Relaxed point defects in AgCuIn2Sn2S8 (C2221)

Each is one defect in a periodic cell, named by the atoms that it adds and removes. Nearby atoms may have rearranged, and its site needn't be the most stable one. Unless it was free, the lattice is the bulk crystal's, which may come from another functional.

In in place of one S atom (Ag4Cu4In9S31Sn8, charge +1), loosely relaxed in r2SCAN+rVV10:
56
Lattice="10.6359 0 0 0 -10.6409 0 5.318 -5.3205 -10.6118" pbc="T T T"
Ag 13.108 -5.454 -10.535
S 6.539 -9.181 -9.361
S 9.323 -6.561 -9.405
S 6.723 -14.637 -9.31
Sn 9.28 -14.609 -9.33
In 11.926 -11.923 -9.256
S 14.593 -11.903 -9.291
S 12.109 -9.295 -9.33
Sn 14.68 -9.304 -9.281
In 6.562 -6.592 -9.335
S 11.838 -14.513 -9.188
S 14.651 -6.774 -9.196
S 9.33 -12.057 -9.14
Cu 11.242 -7.365 -8.599
Cu 5.29 -13.363 -7.976
S 6.619 -6.688 -6.771
S 9.452 -4.123 -6.755
S 11.762 -12.025 -6.652
S 4.253 -9.281 -6.739
Sn 6.896 -9.333 -6.74
In 9.148 -12.293 -6.559
S 6.602 -12.094 -6.595
In 10.024 -8.709 -6.621
In 4.095 -6.67 -6.574
S 12.072 -6.548 -6.626
S 3.914 -4.003 -6.617
Sn 12.019 -3.943 -6.633
Ag 13.305 -10.545 -5.374
Ag 7.972 -5.341 -5.224
Sn 6.512 -11.986 -4.044
S 9.159 -11.975 -3.989
S 6.599 -9.402 -3.951
S 11.713 -9.238 -3.982
S 3.868 -6.687 -3.96
Sn 11.922 -6.684 -3.958
In 3.951 -4.061 -3.962
S 11.925 -4.078 -4.039
S 3.971 -12.056 -3.903
S 9.326 -6.856 -3.871
S 6.524 -3.883 -3.93
In 9.089 -9.462 -3.522
Cu 10.608 -2.707 -2.676
Cu 5.332 -8.036 -2.577
S 6.487 -1.409 -1.487
S 1.183 -6.751 -1.443
In 6.646 -4.017 -1.37
S 4.057 -3.89 -1.379
Sn 3.93 -1.365 -1.37
S 1.354 -1.311 -1.371
S 3.97 -9.369 -1.299
In 1.345 -9.346 -1.327
S 6.671 -6.641 -1.291
Sn 9.252 -6.645 -1.257
S 9.281 -4.046 -1.31
S 9.377 -9.206 -1.095
Ag 2.633 -5.385 -0.051

In in place of one S atom (Ag4Cu4In9S31Sn8, charge +3), loosely relaxed in r2SCAN+rVV10:
56
Lattice="10.6359 0 0 0 -10.6409 0 5.318 -5.3205 -10.6118" pbc="T T T"
S 6.667 -14.635 -9.354
S 14.596 -11.936 -9.395
Ag 9.172 -9.433 -9.405
S 9.262 -6.587 -9.388
Sn 9.237 -14.623 -9.329
S 11.795 -14.535 -9.254
S 9.228 -12.053 -9.329
In 11.882 -11.942 -9.32
S 6.546 -9.367 -9.284
S 12.001 -9.326 -9.344
Sn 14.585 -9.329 -9.336
S 14.682 -6.805 -9.311
In 6.604 -6.662 -9.339
Cu 5.284 -13.27 -7.997
Cu 10.633 -7.869 -7.952
S 4.063 -9.256 -6.794
S 6.575 -6.797 -6.752
S 9.379 -3.935 -6.786
S 11.83 -12.051 -6.736
Sn 6.613 -9.334 -6.653
S 9.216 -9.328 -6.656
In 4.01 -6.624 -6.716
S 11.97 -6.569 -6.686
S 3.887 -4.007 -6.704
Sn 11.955 -3.927 -6.712
In 9.241 -11.984 -6.62
S 6.603 -11.934 -6.6
Ag 13.257 -10.617 -5.336
Ag 7.987 -5.363 -5.338
Sn 11.975 -6.64 -4.206
S 6.635 -9.376 -4.067
S 11.955 -4.064 -4.08
In 3.978 -4.013 -4.082
Sn 6.613 -11.995 -4.003
S 9.197 -11.949 -3.995
In 9.283 -9.333 -3.973
S 3.875 -6.636 -4.019
S 4.032 -12.056 -3.909
S 11.891 -9.127 -3.877
S 6.541 -3.901 -3.945
S 9.453 -6.677 -3.828
Cu 5.215 -8.077 -2.741
Cu 10.58 -2.756 -2.734
S 6.486 -1.399 -1.453
S 9.409 -9.126 -1.368
S 6.547 -6.657 -1.373
S 3.946 -3.956 -1.373
In 6.595 -4 -1.375
S 1.344 -1.416 -1.373
Sn 3.926 -1.367 -1.386
In 1.296 -9.526 -1.345
S 3.904 -9.371 -1.327
Sn 9.005 -6.664 -1.341
S 9.295 -4.102 -1.333
In 2.008 -5.97 -0.639
Ag 7.929 -10.627 -0.039

In in place of one S atom (Ag4Cu4In9S31Sn8, charge +5), loosely relaxed in r2SCAN+rVV10:
56
Lattice="10.6359 0 0 0 -10.6409 0 5.318 -5.3205 -10.6118" pbc="T T T"
S 14.57 -11.959 -9.394
Ag 9.161 -9.549 -9.377
S 6.523 -9.399 -9.387
S 12.006 -9.332 -9.355
S 9.257 -6.602 -9.393
S 6.675 -14.657 -9.323
Sn 9.249 -14.626 -9.301
S 11.82 -14.574 -9.331
S 9.255 -12.098 -9.297
In 11.841 -11.956 -9.28
Sn 14.565 -9.365 -9.266
S 14.715 -6.846 -9.271
In 6.626 -6.656 -9.268
Cu 5.281 -13.267 -7.997
Cu 10.587 -7.893 -7.943
Sn 11.996 -3.972 -6.861
S 4.109 -9.298 -6.754
S 9.443 -4.007 -6.751
S 11.877 -12.117 -6.69
In 9.268 -12.038 -6.697
S 6.626 -6.849 -6.707
In 4.056 -6.664 -6.687
S 11.988 -6.604 -6.728
S 3.899 -4.039 -6.706
S 6.604 -11.945 -6.609
S 9.222 -9.362 -6.649
Sn 6.641 -9.36 -6.486
Ag 13.296 -10.658 -5.313
Ag 8.045 -5.41 -5.298
Sn 11.981 -6.758 -4.286
S 9.167 -11.946 -4.076
In 4.011 -4.063 -4.113
Sn 6.606 -12.054 -4.028
S 6.642 -9.418 -3.978
In 9.308 -9.371 -3.956
S 3.865 -6.665 -4.016
S 4.039 -12.118 -3.89
S 11.915 -9.2 -3.853
S 11.965 -4.195 -3.884
S 6.563 -3.96 -3.931
S 9.474 -6.748 -3.79
Cu 10.45 -2.602 -2.799
Cu 5.195 -8.078 -2.721
S 6.538 -1.465 -1.464
S 6.52 -6.661 -1.374
In 6.627 -4.041 -1.374
S 1.351 -1.391 -1.396
Sn 4.011 -1.32 -1.373
In 1.315 -9.456 -1.286
S 3.902 -9.374 -1.31
S 9.422 -9.218 -1.344
Sn 8.948 -6.795 -1.312
S 9.344 -4.176 -1.33
S 3.919 -3.937 -1.329
In 1.421 -4.039 -1.249
Ag 7.971 -0.093 -0.03

In in place of one S atom (Ag4Cu4In9S31Sn8, charge -1), loosely relaxed in r2SCAN+rVV10:
56
Lattice="10.6359 0 0 0 -10.6409 0 5.318 -5.3205 -10.6118" pbc="T T T"
Ag 13.231 -15.938 -10.6
S 14.552 -11.932 -9.412
S 6.664 -14.741 -9.341
In 11.912 -11.929 -9.344
S 12.039 -9.307 -9.325
Sn 14.616 -9.252 -9.3
S 6.493 -9.239 -9.327
In 6.641 -6.706 -9.34
S 9.326 -6.572 -9.311
Sn 9.249 -14.6 -9.217
S 11.796 -14.558 -9.179
S 14.674 -6.739 -9.219
S 9.299 -12.039 -9.056
Cu 4.937 -13.646 -8.345
Cu 10.721 -7.936 -7.995
In 6.317 -12.155 -6.892
S 12.128 -12.131 -6.75
S 4.029 -9.273 -6.773
S 6.594 -6.816 -6.746
S 9.391 -3.822 -6.659
Sn 6.781 -9.326 -6.584
S 9.455 -9.25 -6.563
In 4.001 -6.707 -6.601
S 11.956 -6.609 -6.582
S 3.898 -4.094 -6.644
Sn 11.985 -4.036 -6.631
In 9.704 -11.784 -6.451
Ag 7.968 -5.352 -5.364
Ag 2.648 -10.576 -5.227
Sn 6.702 -11.927 -4.03
Sn 11.982 -6.654 -3.961
S 3.902 -6.643 -3.96
S 12.002 -4.053 -4.027
S 9.426 -11.903 -3.932
In 9.254 -9.27 -3.908
S 6.68 -9.201 -3.908
S 11.864 -9.166 -3.884
S 9.424 -6.653 -3.87
In 4.017 -4.001 -3.927
S 6.552 -3.993 -3.883
S 4.002 -12.04 -3.822
Cu 5.274 -7.962 -2.58
Cu 10.741 -2.701 -2.644
S 6.566 -1.369 -1.483
S 1.215 -6.716 -1.418
In 6.669 -3.994 -1.354
In 1.328 -9.347 -1.334
S 9.38 -9.165 -1.334
S 6.674 -6.623 -1.309
Sn 9.277 -6.628 -1.343
S 9.315 -4.015 -1.306
S 4.09 -3.847 -1.332
S 1.423 -1.318 -1.329
Sn 3.999 -1.311 -1.313
S 3.974 -9.315 -1.211
Ag 2.681 -5.351 -0.038

In in place of one S atom (Ag4Cu4In9S31Sn8, charge -3), loosely relaxed in r2SCAN+rVV10:
56
Lattice="10.6359 0 0 0 -10.6409 0 5.318 -5.3205 -10.6118" pbc="T T T"
S 9.339 -6.6 -9.353
S 6.69 -14.742 -9.349
Sn 9.32 -14.625 -9.281
S 9.392 -12.116 -9.276
S 14.585 -11.954 -9.347
In 11.932 -11.912 -9.3
S 12.044 -9.283 -9.313
Sn 14.641 -9.284 -9.269
S 6.53 -9.241 -9.321
In 6.663 -6.703 -9.32
S 11.876 -14.568 -9.198
S 14.696 -6.759 -9.234
Cu 5.058 -13.57 -8.243
Cu 10.715 -7.875 -7.976
In 6.602 -12.197 -6.849
S 3.946 -9.214 -6.758
S 9.439 -4.032 -6.754
S 11.883 -12.121 -6.715
S 6.55 -6.806 -6.741
S 3.896 -4.052 -6.653
S 9.429 -9.166 -6.567
In 3.977 -6.671 -6.62
S 11.978 -6.588 -6.576
Sn 11.962 -4.017 -6.631
In 9.352 -11.835 -6.473
Sn 6.735 -9.332 -6.539
Ag 7.957 -5.389 -5.356
Ag 13.23 -10.645 -5.32
Sn 6.703 -11.865 -4.007
In 9.285 -9.291 -3.951
S 3.903 -6.615 -3.964
Sn 11.976 -6.636 -3.961
In 4.03 -3.984 -3.966
S 11.984 -4.044 -3.999
S 11.899 -9.158 -3.897
S 6.689 -9.134 -3.855
S 9.423 -6.669 -3.866
S 6.573 -3.977 -3.885
S 3.931 -12.048 -3.834
S 9.393 -11.887 -3.781
Cu 10.721 -2.699 -2.584
Cu 5.269 -7.894 -2.539
S 6.533 -1.374 -1.465
S 9.394 -9.176 -1.356
S 1.226 -6.726 -1.427
S 4.094 -3.859 -1.369
In 1.337 -9.347 -1.339
S 3.986 -9.345 -1.276
S 6.66 -6.587 -1.269
Sn 9.266 -6.641 -1.318
In 6.68 -3.983 -1.345
S 9.316 -4.012 -1.277
S 1.418 -1.319 -1.304
Sn 3.973 -1.331 -1.349
Ag 2.687 -5.35 -0.067
Ag 7.968 -0.023 -0.027

In in place of one S atom (Ag4Cu4In9S31Sn8, charge +2, atomic moments summing to 0.7 μB), loosely relaxed in r2SCAN+rVV10:
56
Lattice="10.6359 0 0 0 -10.6409 0 5.318 -5.3205 -10.6118" pbc="T T T"
S 6.635 -14.638 -9.359
S 14.574 -11.98 -9.382
Ag 9.177 -9.429 -9.424
S 9.259 -6.622 -9.374
Sn 9.236 -14.63 -9.329
S 11.826 -14.53 -9.251
S 9.219 -12.037 -9.332
In 11.879 -11.946 -9.321
S 6.575 -9.367 -9.293
S 11.972 -9.332 -9.344
Sn 14.582 -9.333 -9.337
S 14.685 -6.78 -9.299
In 6.603 -6.656 -9.341
Cu 5.268 -13.293 -8.013
Cu 10.626 -7.908 -7.93
S 4.062 -9.248 -6.758
S 9.378 -3.929 -6.754
S 11.831 -12.047 -6.731
Sn 6.603 -9.343 -6.658
S 6.573 -6.796 -6.749
In 4.002 -6.627 -6.714
S 11.955 -6.582 -6.676
S 3.889 -4.008 -6.7
Sn 11.949 -3.929 -6.714
In 9.237 -11.989 -6.628
S 6.595 -11.948 -6.603
S 9.211 -9.336 -6.624
Ag 13.261 -10.616 -5.313
Ag 7.99 -5.367 -5.326
Sn 11.978 -6.637 -4.188
S 6.638 -9.38 -4.07
S 11.952 -4.057 -4.082
In 3.978 -4.01 -4.084
Sn 6.618 -11.996 -4
S 9.197 -11.946 -3.998
In 9.285 -9.325 -3.982
S 3.884 -6.638 -4.018
S 4.04 -12.052 -3.904
S 11.894 -9.127 -3.875
S 6.544 -3.899 -3.944
S 9.454 -6.674 -3.826
Cu 5.222 -8.084 -2.759
Cu 10.57 -2.758 -2.752
S 3.901 -9.367 -1.37
S 9.413 -9.12 -1.388
S 6.562 -6.659 -1.381
S 9.275 -4.081 -1.375
S 3.946 -3.952 -1.418
In 6.596 -3.998 -1.373
S 1.342 -1.413 -1.383
Sn 3.931 -1.355 -1.378
S 6.498 -1.389 -1.442
In 1.299 -9.523 -1.344
Sn 9.028 -6.648 -1.329
In 2.006 -5.952 -0.637
Ag 7.967 -10.6 -0.032

In in place of one S atom (Ag4Cu4In9S31Sn8, charge +4, atomic moments summing to 0.7 μB), loosely relaxed in r2SCAN+rVV10:
56
Lattice="10.6359 0 0 0 -10.6409 0 5.318 -5.3205 -10.6118" pbc="T T T"
S 14.585 -11.938 -9.398
Ag 9.138 -9.538 -9.414
S 9.27 -6.602 -9.386
S 6.669 -14.658 -9.338
Sn 9.243 -14.62 -9.314
S 11.814 -14.569 -9.286
S 9.248 -12.085 -9.297
In 11.839 -11.963 -9.288
S 6.527 -9.355 -9.28
S 11.999 -9.344 -9.345
Sn 14.557 -9.338 -9.259
S 14.71 -6.824 -9.281
In 6.634 -6.659 -9.267
Cu 5.286 -13.265 -7.997
Cu 10.605 -7.924 -7.957
S 9.411 -3.986 -6.769
Sn 11.974 -3.952 -6.78
S 11.871 -12.086 -6.705
In 9.267 -12.021 -6.678
S 4.083 -9.277 -6.743
S 6.606 -6.823 -6.694
In 4.04 -6.645 -6.694
S 11.982 -6.608 -6.719
S 3.903 -4.032 -6.72
S 6.608 -11.945 -6.599
Sn 6.63 -9.352 -6.555
S 9.226 -9.354 -6.638
Ag 13.274 -10.645 -5.302
Ag 8.044 -5.399 -5.294
Sn 11.984 -6.722 -4.267
S 11.966 -4.127 -4.073
In 4.014 -4.027 -4.128
Sn 6.636 -12.033 -4.015
S 9.214 -11.978 -4.028
S 6.649 -9.405 -4.013
In 9.304 -9.371 -3.966
S 3.861 -6.642 -4.005
S 4.057 -12.085 -3.897
S 6.565 -3.937 -3.934
S 11.904 -9.18 -3.849
S 9.483 -6.719 -3.787
Cu 10.55 -2.718 -2.766
Cu 5.2 -8.085 -2.73
S 6.528 -1.434 -1.458
S 9.409 -9.19 -1.354
S 6.53 -6.671 -1.373
In 6.615 -4.026 -1.371
S 3.962 -3.923 -1.369
S 1.369 -1.465 -1.357
Sn 3.988 -1.334 -1.374
In 1.294 -9.54 -1.303
S 3.894 -9.378 -1.318
Sn 8.968 -6.747 -1.311
S 9.284 -4.124 -1.317
In 1.441 -4.522 -1.225
Ag 7.957 -0.051 -0.023

In in place of one S atom (Ag4Cu4In9S31Sn8, charge -2, atomic moments summing to 0.7 μB), loosely relaxed in r2SCAN+rVV10:
56
Lattice="10.6359 0 0 0 -10.6409 0 5.318 -5.3205 -10.6118" pbc="T T T"
Ag 13.272 -15.928 -10.601
S 14.542 -11.949 -9.394
S 6.606 -14.745 -9.34
In 11.899 -11.923 -9.339
S 12.023 -9.302 -9.319
Sn 14.617 -9.26 -9.302
S 6.506 -9.236 -9.335
In 6.654 -6.702 -9.339
S 9.321 -6.652 -9.316
Sn 9.254 -14.612 -9.226
S 11.847 -14.549 -9.176
S 14.677 -6.742 -9.218
S 9.3 -12.003 -9.02
Cu 4.858 -13.712 -8.372
Cu 10.708 -7.963 -7.999
In 6.296 -12.199 -6.935
S 4.022 -9.27 -6.756
S 12.133 -12.124 -6.737
S 6.594 -6.826 -6.739
Sn 6.773 -9.349 -6.594
In 3.994 -6.715 -6.607
S 11.945 -6.613 -6.578
S 3.878 -4.107 -6.623
Sn 11.963 -4.035 -6.634
S 9.396 -3.794 -6.607
S 9.451 -9.242 -6.546
In 9.706 -11.78 -6.429
Ag 7.977 -5.359 -5.356
Ag 2.652 -10.565 -5.203
Sn 6.71 -11.927 -4.049
Sn 11.982 -6.65 -3.954
S 3.9 -6.632 -3.968
S 12.004 -4.051 -4.024
S 9.434 -11.895 -3.906
In 9.245 -9.265 -3.91
S 6.676 -9.191 -3.91
S 11.859 -9.158 -3.877
S 9.426 -6.65 -3.862
In 4.017 -3.997 -3.932
S 6.556 -3.996 -3.883
S 4.01 -12.044 -3.829
Cu 10.744 -2.707 -2.654
Cu 5.266 -7.94 -2.614
S 6.587 -1.362 -1.49
S 9.387 -9.154 -1.351
S 1.231 -6.698 -1.405
S 4.098 -3.839 -1.355
In 1.344 -9.337 -1.321
S 3.975 -9.313 -1.293
S 6.671 -6.618 -1.312
Sn 9.283 -6.616 -1.33
In 6.673 -3.987 -1.349
S 9.312 -4.004 -1.329
S 1.427 -1.316 -1.335
Sn 4.014 -1.295 -1.31
Ag 2.727 -5.329 -0.028

In in place of one S atom (Ag4Cu4In9S31Sn8, charge -4, atomic moments summing to 0.7 μB), loosely relaxed in r2SCAN+rVV10:
56
Lattice="10.6359 0 0 0 -10.6409 0 5.318 -5.3205 -10.6118" pbc="T T T"
S 6.63 -14.726 -9.328
Sn 9.311 -14.617 -9.276
S 9.404 -12.063 -9.275
S 14.57 -11.955 -9.348
In 11.931 -11.913 -9.302
S 12.03 -9.287 -9.318
Sn 14.642 -9.275 -9.275
S 6.548 -9.232 -9.319
In 6.678 -6.694 -9.308
S 9.34 -6.662 -9.333
S 11.902 -14.561 -9.188
S 14.704 -6.741 -9.225
Cu 4.976 -13.594 -8.255
Cu 10.7 -7.941 -7.986
In 6.567 -12.234 -6.858
S 11.879 -12.126 -6.706
S 3.94 -9.217 -6.737
S 6.548 -6.823 -6.724
S 9.455 -4.04 -6.694
Sn 6.717 -9.359 -6.554
S 9.421 -9.195 -6.557
In 3.967 -6.683 -6.62
S 11.963 -6.617 -6.578
S 3.876 -4.063 -6.631
Sn 11.95 -4.033 -6.633
In 9.333 -11.868 -6.494
Ag 13.222 -10.646 -5.302
Ag 7.95 -5.401 -5.333
Sn 6.708 -11.858 -4.009
In 9.295 -9.294 -3.957
S 3.905 -6.607 -3.969
Sn 11.979 -6.64 -3.956
In 4.028 -3.971 -3.965
S 11.995 -4.046 -3.995
S 11.902 -9.157 -3.884
S 6.704 -9.138 -3.864
S 9.431 -6.671 -3.867
S 6.571 -3.97 -3.889
S 3.944 -12.036 -3.827
S 9.404 -11.89 -3.796
Cu 5.267 -7.896 -2.589
Cu 10.736 -2.693 -2.614
S 6.559 -1.36 -1.459
S 9.405 -9.166 -1.369
S 1.24 -6.71 -1.417
S 4.107 -3.838 -1.386
In 1.348 -9.335 -1.316
S 3.982 -9.327 -1.337
S 6.658 -6.589 -1.285
Sn 9.272 -6.623 -1.318
In 6.691 -3.977 -1.346
S 9.322 -3.992 -1.322
S 1.423 -1.313 -1.3
Sn 3.99 -1.304 -1.33
Ag 2.715 -5.306 -0.071
Ag 8.002 -10.635 -0.013

In in place of one Ag atom (Ag3Cu4In9S32Sn8, charge +2), relaxed in r2SCAN+rVV10:
56
Lattice="10.6359 0 0 0 -10.6409 0 5.318 -5.3205 -10.6118" pbc="T T T"
S 6.685 -14.648 -9.303
Sn 9.24 -14.625 -9.296
S 9.394 -12.109 -9.262
In 11.959 -11.897 -9.294
S 14.605 -11.931 -9.35
S 12.038 -9.289 -9.299
Sn 14.595 -9.344 -9.287
In 6.692 -6.617 -9.286
S 9.332 -6.576 -9.344
S 11.884 -14.573 -9.182
S 6.508 -9.221 -9.213
S 14.684 -6.733 -9.208
Cu 5.296 -13.268 -7.958
Cu 10.662 -7.917 -7.933
S 4.08 -9.218 -6.755
S 9.45 -3.945 -6.765
S 11.91 -12.106 -6.712
In 9.32 -11.958 -6.665
Sn 6.654 -9.285 -6.665
S 9.237 -9.325 -6.698
S 6.563 -6.748 -6.704
S 6.651 -11.908 -6.642
S 11.979 -6.59 -6.556
S 3.934 -3.996 -6.599
In 3.997 -6.613 -6.517
Sn 12.006 -3.985 -6.544
Ag 2.688 -10.648 -5.322
Ag 8.009 -5.308 -5.32
Sn 6.676 -11.973 -4.079
S 6.663 -9.37 -4.064
In 9.314 -9.34 -4.093
S 9.242 -11.955 -4.019
Sn 11.969 -6.672 -3.956
S 11.974 -4.05 -3.981
In 4.002 -4 -3.951
S 4.118 -12.014 -3.856
S 11.88 -9.209 -3.913
S 9.393 -6.734 -3.861
S 3.917 -6.63 -3.915
S 6.59 -3.852 -3.912
Cu 5.34 -8.045 -2.655
Cu 10.607 -2.684 -2.656
S 9.367 -9.215 -1.405
S 1.19 -6.741 -1.406
S 4.08 -3.847 -1.354
S 6.559 -1.385 -1.442
S 4.011 -9.377 -1.271
In 1.372 -9.348 -1.332
S 6.712 -6.668 -1.323
Sn 9.274 -6.605 -1.327
In 6.647 -4.06 -1.329
S 9.289 -4.015 -1.265
S 1.359 -1.32 -1.318
Sn 3.916 -1.332 -1.321
In 7.967 -10.643 -0.011
Ag 2.625 -5.319 -0.02

In in place of one Ag atom (Ag3Cu4In9S32Sn8, charge +1, atomic moments summing to 0.7 μB), relaxed in r2SCAN+rVV10:
56
Lattice="10.6359 0 0 0 -10.6409 0 5.318 -5.3205 -10.6118" pbc="T T T"
In 13.327 -15.933 -10.602
S 6.651 -14.654 -9.304
Sn 9.226 -14.623 -9.292
S 9.392 -12.084 -9.254
S 14.597 -11.981 -9.337
In 11.955 -11.895 -9.298
Sn 14.598 -9.366 -9.284
S 12.004 -9.293 -9.296
In 6.692 -6.625 -9.288
S 9.322 -6.613 -9.335
S 11.889 -14.571 -9.191
S 6.544 -9.224 -9.213
S 14.687 -6.732 -9.205
Cu 10.638 -7.943 -7.955
Cu 5.272 -13.316 -7.948
S 11.911 -12.106 -6.708
In 9.314 -11.962 -6.668
Sn 6.647 -9.289 -6.674
S 9.234 -9.327 -6.688
S 4.08 -9.221 -6.718
S 6.559 -6.746 -6.698
S 9.442 -3.94 -6.729
S 6.639 -11.923 -6.64
S 11.962 -6.604 -6.56
S 3.921 -4.009 -6.59
Sn 11.99 -3.991 -6.558
In 3.986 -6.628 -6.526
Ag 2.691 -10.656 -5.298
Ag 8.007 -5.31 -5.299
Sn 6.682 -11.966 -4.073
S 6.666 -9.362 -4.07
In 9.313 -9.334 -4.097
S 9.247 -11.952 -4.023
Sn 11.972 -6.67 -3.955
In 4.002 -3.994 -3.955
S 11.977 -4.049 -3.99
S 11.88 -9.206 -3.913
S 9.398 -6.729 -3.857
S 3.92 -6.627 -3.919
S 6.59 -3.844 -3.907
S 4.128 -12.011 -3.849
Cu 5.337 -8.052 -2.674
Cu 10.609 -2.689 -2.679
S 9.372 -9.204 -1.428
S 1.206 -6.725 -1.403
S 4.094 -3.834 -1.372
S 6.582 -1.361 -1.431
S 4.002 -9.364 -1.31
In 1.378 -9.338 -1.328
S 6.709 -6.661 -1.333
Sn 9.28 -6.588 -1.317
In 6.662 -4.043 -1.316
S 9.29 -4.008 -1.311
S 1.36 -1.314 -1.326
Sn 3.929 -1.314 -1.307
Ag 2.666 -5.293 -0.022

In in place of one Cu atom (Ag4Cu3In9S32Sn8, charge +2), relaxed in r2SCAN+rVV10:
56
Lattice="10.6359 0 0 0 -10.6409 0 5.318 -5.3205 -10.6118" pbc="T T T"
S 6.75 -14.711 -9.386
S 14.553 -11.871 -9.413
Sn 9.378 -14.625 -9.307
In 11.878 -11.939 -9.308
S 12.042 -9.325 -9.264
Sn 14.601 -9.217 -9.29
In 6.647 -6.724 -9.323
S 9.293 -6.576 -9.324
S 11.904 -14.56 -9.163
S 9.33 -12.103 -9.217
S 6.524 -9.302 -9.169
S 14.705 -6.723 -9.207
In 5.323 -13.294 -7.948
Cu 10.641 -7.923 -7.946
S 9.365 -3.911 -6.756
S 11.937 -12.1 -6.699
S 4.115 -9.296 -6.743
S 9.237 -9.318 -6.655
S 6.565 -6.717 -6.713
In 9.392 -11.932 -6.607
Sn 6.675 -9.207 -6.62
In 3.986 -6.72 -6.597
S 11.976 -6.58 -6.591
Sn 11.889 -3.981 -6.609
S 6.72 -11.86 -6.5
S 3.878 -4.069 -6.535
Ag 2.726 -10.684 -5.294
Ag 7.953 -5.272 -5.307
S 9.244 -11.957 -3.976
S 6.654 -9.367 -4.035
In 9.311 -9.329 -4.017
S 11.893 -9.191 -4.013
S 9.407 -6.705 -3.96
Sn 11.98 -6.66 -3.997
S 3.926 -6.637 -3.975
S 11.976 -4.042 -4.03
S 6.569 -3.859 -3.881
S 4.117 -12.047 -3.843
Sn 6.679 -11.977 -3.85
In 3.991 -4.027 -3.846
Cu 5.327 -8.024 -2.641
Cu 10.63 -2.706 -2.643
In 1.329 -9.35 -1.463
S 1.201 -6.729 -1.462
Sn 9.276 -6.662 -1.454
S 9.386 -9.182 -1.427
S 3.98 -9.364 -1.273
S 6.709 -6.643 -1.325
S 9.306 -4.055 -1.262
In 6.644 -4.011 -1.29
S 4.062 -3.87 -1.294
S 6.542 -1.387 -1.346
S 1.387 -1.322 -1.333
Sn 3.971 -1.342 -1.306
Ag 8.001 -10.597 -0.021
Ag 2.594 -5.362 -0.031

Sn in place of one In atom (Ag8Cu8In15S64Sn17, charge +1), relaxed in r2SCAN+rVV10:
112
Lattice="-10.6359 0 10.6118 -10.6359 0 -10.6118 0 -10.6409 10.6118" pbc="T T T"
S -9.382 -1.449 -6.692
In -11.958 -1.31 -6.633
Ag -7.96 -0.01 -5.301
S -9.304 -4.046 -4.042
Sn -14.594 -1.318 -3.999
S -12.034 -1.333 -3.98
S -6.541 -1.387 -3.872
Cu -10.63 -2.707 -2.66
S -14.749 -1.402 -1.451
S -9.417 -6.703 -1.433
S -6.578 -3.867 -1.388
S -4.097 -1.382 -1.431
Sn -11.979 -6.664 -1.329
In -14.614 -4.018 -1.301
S -11.974 -4.043 -1.283
Sn -17.314 -1.319 -1.315
S -9.244 -1.314 -1.33
Sn -6.663 -1.339 -1.329
Ag -7.994 -5.316 -0.006
Ag -13.323 -0.012 -0.009
S -9.243 -9.32 1.324
In -14.632 -6.636 1.322
S -11.967 -6.591 1.274
S -14.573 -3.998 1.323
Sn -11.986 -3.978 1.323
S -3.93 -4.003 1.324
In -19.959 -1.311 1.325
S -17.289 -1.282 1.264
In -9.317 -1.305 1.307
S -6.657 -1.275 1.275
S -6.581 -6.761 1.379
S -9.409 -3.934 1.43
S -11.9 -1.452 1.381
S -1.264 -1.448 1.384
Cu -10.631 -7.929 2.654
Cu -15.961 -2.614 2.651
Cu -5.317 -2.614 2.654
S -6.545 -9.256 3.882
S -14.698 -6.768 3.92
S -4.07 -6.771 3.912
S -11.868 -3.933 3.881
S -1.231 -3.931 3.878
S -9.384 -1.453 3.914
Sn -14.613 -9.293 3.974
S -12.031 -9.319 3.983
In -6.642 -6.653 3.96
In -17.284 -6.63 3.985
S -9.294 -6.583 4.041
Sn -19.932 -3.981 3.975
S -17.355 -4.003 3.978
Sn -9.32 -3.973 3.96
S -6.703 -3.993 4.019
S -14.626 -1.271 4.029
In -11.972 -1.303 3.983
S -3.984 -1.272 4.031
Ag -13.291 -5.32 5.313
Ag -2.654 -5.327 5.306
Ag -7.968 -0.007 5.306
S -14.635 -9.365 6.579
S -3.991 -9.358 6.572
In -11.962 -9.331 6.621
Sn -19.93 -6.661 6.627
Sn -9.318 -6.679 6.637
S -17.351 -6.639 6.627
S -6.701 -6.597 6.639
In -17.279 -4.008 6.623
S -9.272 -4.027 6.59
Sn -6.645 -4.002 6.626
Sn -14.614 -1.339 6.632
S -12.028 -1.318 6.627
S -9.369 -9.191 6.688
S -11.863 -6.701 6.733
S -1.229 -6.705 6.738
S -14.698 -3.865 6.693
S -4.101 -3.883 6.675
S -6.56 -1.423 6.719
Cu -15.96 -8.015 7.955
Cu -5.318 -8.009 7.958
Cu -10.631 -2.696 7.957
S -11.903 -9.195 9.216
S -1.267 -9.191 9.223
S -9.417 -6.709 9.174
S -6.593 -3.886 9.186
S -17.292 -9.366 9.33
S -6.659 -9.359 9.336
In -19.96 -9.318 9.29
In -9.318 -9.334 9.296
Sn -11.99 -6.661 9.286
S -14.562 -6.636 9.281
S -3.925 -6.631 9.288
In -14.634 -4.003 9.29
S -11.97 -4.047 9.335
S -9.242 -1.311 9.289
Ag -2.677 -10.638 10.619
Ag -7.997 -5.325 10.609
Sn -17.301 -9.294 11.941
S -9.249 -9.32 11.934
Sn -6.668 -9.296 11.939
In -14.63 -6.633 11.92
S -11.972 -6.595 11.879
Sn -11.983 -3.978 11.939
S -14.737 -9.258 12.037
S -4.1 -9.255 12.044
S -6.577 -6.766 11.995
S -9.415 -3.931 12.037
Cu -10.639 -7.931 13.258
S -6.542 -9.256 14.49
Sn -14.61 -9.304 14.588
S -12.036 -9.319 14.586
S -9.306 -6.593 14.642
In -11.964 -9.327 17.232
S -9.381 -9.193 17.303
